Relaxed structures from a DFT study of these cases:
- pseudomorphic Zr on Hf(0001)
- Zr (P63/mmc)

They can include metastable forms and reference structures, such as a clean host or a free molecule. Learned potentials proposed many of the starting structures, and made any amorphous part.

Whole layers (Hf8Zr, net moment 1.9 μB), relaxed in r2SCAN+rVV10 with the first 2 atoms held:
9
Lattice="3.1861 0 0 1.5931 2.7592 0 0 0 39.6" pbc="T T F"
Hf 0 0 2
Hf 3.186 1.839 4.513
Hf 0 0 7.075
Hf 3.186 1.839 9.572
Hf 0 0 12.091
Hf 3.186 1.839 14.607
Hf 0 0 17.105
Hf 3.186 1.84 19.669
Zr 0 0 22.113

Whole layers (Hf8Zr, net moment 1.9 μB), relaxed in r2SCAN+rVV10 with the first 2 atoms held:
9
Lattice="3.1861 0 0 1.5931 2.7592 0 0 0 39.6" pbc="T T F"
Hf 0 0 2
Hf 3.186 1.839 4.513
Hf 0 0 7.076
Hf 3.186 1.839 9.571
Hf 0 0 12.097
Hf 3.186 1.839 14.599
Hf 0 0 17.122
Hf 3.186 1.839 19.68
Zr 1.593 0.92 22.139

Whole layers (Hf8Zr), relaxed in PBEsol with the first 2 atoms held:
9
Lattice="3.1596 0 0 1.5798 2.7363 0 0 0 39.2705" pbc="T T F"
Hf 0 0 1.983
Hf 3.16 1.824 4.475
Hf 0 0 7.015
Hf 3.16 1.824 9.502
Hf 0 0 12.005
Hf 3.16 1.824 14.502
Hf 0 0 16.993
Hf 3.16 1.824 19.538
Zr 0 0 21.924

Whole layers (Hf8Zr), relaxed in rev-vdW-DF2 with the first 2 atoms held:
9
Lattice="3.1784 0 0 1.5892 2.7526 0 0 0 39.5042" pbc="T T F"
Hf 0 0 1.995
Hf 3.178 1.835 4.502
Hf 0 0 7.057
Hf 3.178 1.835 9.56
Hf 0 0 12.079
Hf 3.178 1.835 14.591
Hf 0 0 17.097
Hf 3.178 1.835 19.658
Zr 0 0 22.06

Whole layers (Hf8Zr, net moment 0.5 μB), relaxed in RPBE with the first 2 atoms held:
9
Lattice="3.2338 0 0 1.6169 2.8005 0 0 0 40.1928" pbc="T T F"
Hf 0 0 2.03
Hf 3.234 1.867 4.58
Hf 0 0 7.182
Hf 3.234 1.867 9.723
Hf 0 0 12.285
Hf 3.234 1.867 14.844
Hf 0 0 17.382
Hf 3.234 1.867 19.997
Zr 0 0 22.42

Whole layers (Hf8Zr2, net moment 1.8 μB), relaxed in r2SCAN+rVV10 with the first 2 atoms held:
10
Lattice="3.1861 0 0 1.5931 2.7592 0 0 0 39.6" pbc="T T F"
Hf 0 0 2
Hf 3.186 1.839 4.513
Hf 0 0 7.075
Hf 3.185 1.839 9.573
Hf 4.778 2.758 12.091
Hf 3.184 1.838 14.606
Hf 4.776 2.758 17.118
Hf 3.183 1.838 19.628
Zr 4.776 2.757 22.218
Zr 1.59 0.918 24.704

Whole layers (Hf8Zr2, net moment 1.8 μB), relaxed in r2SCAN+rVV10 with the first 2 atoms held:
10
Lattice="3.1861 0 0 1.5931 2.7592 0 0 0 39.6" pbc="T T F"
Hf 0 0 2
Hf 3.186 1.839 4.513
Hf 0 0 7.075
Hf 3.186 1.839 9.572
Hf 0 0 12.092
Hf 3.186 1.839 14.601
Hf 4.779 2.759 17.125
Hf 3.185 1.839 19.617
Zr 3.186 0 22.23
Zr 3.186 1.839 24.71

Whole layers (Hf8Zr2), relaxed in PBEsol with the first 2 atoms held:
10
Lattice="3.1596 0 0 1.5798 2.7363 0 0 0 39.2705" pbc="T T F"
Hf 0 0 1.983
Hf 3.16 1.824 4.475
Hf 0 0 7.013
Hf 3.16 1.824 9.503
Hf 0 0 12.002
Hf 3.16 1.824 14.504
Hf 0 0 17.001
Hf 3.16 1.824 19.493
Zr 0 0 22.071
Zr 3.16 1.824 24.496

Whole layers (Hf8Zr2), relaxed in rev-vdW-DF2 with the first 2 atoms held:
10
Lattice="3.1784 0 0 1.5892 2.7526 0 0 0 39.5042" pbc="T T F"
Hf 0 0 1.995
Hf 3.178 1.835 4.502
Hf 0 0 7.055
Hf 3.178 1.835 9.561
Hf 0 0 12.075
Hf 3.178 1.835 14.592
Hf 0 0 17.104
Hf 3.178 1.835 19.611
Zr 0 0 22.205
Zr 3.178 1.835 24.648

Whole layers (Hf8Zr2, net moment 0.5 μB), relaxed in RPBE with the first 2 atoms held:
10
Lattice="3.2338 0 0 1.6169 2.8005 0 0 0 40.1928" pbc="T T F"
Hf 0 0 2.03
Hf 3.234 1.867 4.58
Hf 0 0 7.181
Hf 3.234 1.867 9.723
Hf 0 0 12.287
Hf 3.234 1.867 14.84
Hf 0 0 17.403
Hf 3.234 1.867 19.941
Zr 0 0 22.587
Zr 3.234 1.867 25.042

Whole layers (Hf8Zr3, net moment 1.8 μB), relaxed in r2SCAN+rVV10 with the first 2 atoms held:
11
Lattice="3.1861 0 0 1.5931 2.7592 0 0 0 39.6" pbc="T T F"
Hf 0 0 2
Hf 3.186 1.839 4.513
Hf 0 0 7.076
Hf 3.187 1.84 9.57
Hf 0.002 0.001 12.094
Hf 3.189 1.841 14.599
Hf 0.004 0.002 17.125
Hf 3.192 1.843 19.626
Zr 0.006 0.003 22.18
Zr 3.193 1.843 24.842
Zr 0.008 0.004 27.314

Whole layers (Hf8Zr3, net moment 1.8 μB), relaxed in r2SCAN+rVV10 with the first 2 atoms held:
11
Lattice="3.1861 0 0 1.5931 2.7592 0 0 0 39.6" pbc="T T F"
Hf 0 0 2
Hf 3.186 1.839 4.513
Hf 0 0 7.075
Hf 3.186 1.839 9.571
Hf 1.593 2.758 12.094
Hf 3.185 1.838 14.599
Hf 1.592 2.757 17.128
Hf 3.185 1.837 19.622
Zr 1.592 2.757 22.194
Zr 3.185 1.837 24.834
Zr 1.592 0.917 27.31

Whole layers (Hf8Zr3), relaxed in PBEsol with the first 2 atoms held:
11
Lattice="3.1596 0 0 1.5798 2.7363 0 0 0 39.2705" pbc="T T F"
Hf 0 0 1.983
Hf 3.16 1.824 4.475
Hf 0 0 7.014
Hf 3.159 1.824 9.502
Hf 0 0 12.005
Hf 3.16 1.824 14.5
Hf 0 0 17.01
Hf 3.16 1.824 19.492
Zr 0.001 0 22.04
Zr 3.16 1.824 24.656
Zr 0.001 0 27.078

Whole layers (Hf8Zr3), relaxed in rev-vdW-DF2 with the first 2 atoms held:
11
Lattice="3.1784 0 0 1.5892 2.7526 0 0 0 39.5042" pbc="T T F"
Hf 0 0 1.995
Hf 3.178 1.835 4.502
Hf 0 0 7.056
Hf 3.178 1.835 9.559
Hf 0 0 12.077
Hf 3.178 1.835 14.587
Hf 0 0 17.112
Hf 3.179 1.835 19.609
Zr 0.001 0 22.174
Zr 3.179 1.835 24.807
Zr 0.001 0 27.246

Whole layers (Hf8Zr3, net moment 0.5 μB), relaxed in RPBE with the first 2 atoms held:
11
Lattice="3.2338 0 0 1.6169 2.8005 0 0 0 40.1928" pbc="T T F"
Hf 0 0 2.03
Hf 3.234 1.867 4.58
Hf 0 0 7.182
Hf 3.234 1.867 9.722
Hf 0 0 12.289
Hf 3.233 1.867 14.837
Hf 4.849 2.8 17.406
Hf 3.232 1.866 19.947
Zr 4.849 2.8 22.538
Zr 3.232 1.866 25.217
Zr 4.849 2.8 27.669

Whole layers (Hf8Zr, net moment 1.7 μB), relaxed in r2SCAN+rVV10 with the first 2 atoms held:
9
Lattice="3.1861 0 0 1.5931 2.7592 0 0 0 39.6" pbc="T T F"
Hf 0 0 2
Hf 3.186 1.839 4.513
Hf 0 0 7.074
Hf 3.186 1.839 9.573
Hf 0 0 12.087
Hf 3.186 1.839 14.613
Hf 0 0 17.094
Zr 3.186 1.839 19.736
Hf 4.779 2.759 22.152

Whole layers (Hf8Zr, net moment 1.7 μB), relaxed in r2SCAN+rVV10 with the first 2 atoms held:
9
Lattice="3.1861 0 0 1.5931 2.7592 0 0 0 39.6" pbc="T T F"
Hf 0 0 2
Hf 3.186 1.839 4.513
Hf 0 0 7.077
Hf 3.186 1.839 9.573
Hf 0 0 12.094
Hf 3.186 1.839 14.606
Hf 0 0 17.102
Zr 3.186 1.839 19.732
Hf 1.593 0.92 22.156

Whole layers (Hf8Zr), relaxed in PBEsol with the first 2 atoms held:
9
Lattice="3.1596 0 0 1.5798 2.7363 0 0 0 39.2705" pbc="T T F"
Hf 0 0 1.983
Hf 3.16 1.824 4.475
Hf 0 0 7.015
Hf 3.159 1.824 9.503
Hf 0 0 12.004
Hf 3.159 1.824 14.505
Hf 0 0 16.986
Zr 3.16 1.824 19.586
Hf 0.001 0 21.969

Whole layers (Hf8Zr), relaxed in rev-vdW-DF2 with the first 2 atoms held:
9
Lattice="3.1784 0 0 1.5892 2.7526 0 0 0 39.5042" pbc="T T F"
Hf 0 0 1.995
Hf 3.178 1.835 4.502
Hf 0 0 7.056
Hf 3.179 1.836 9.56
Hf 0 0.001 12.076
Hf 3.179 1.835 14.593
Hf 0 0 17.087
Zr 3.178 1.833 19.706
Hf 1.588 2.749 22.104

Whole layers (Hf8Zr, net moment 0.8 μB), relaxed in RPBE with the first 2 atoms held:
9
Lattice="3.2338 0 0 1.6169 2.8005 0 0 0 40.1928" pbc="T T F"
Hf 0 0 2.03
Hf 3.234 1.867 4.58
Hf 0 0 7.181
Hf 3.234 1.867 9.723
Hf 0 0 12.282
Hf 3.234 1.867 14.849
Hf 0 0 17.376
Zr 3.234 1.867 20.042
Hf 0 0 22.465
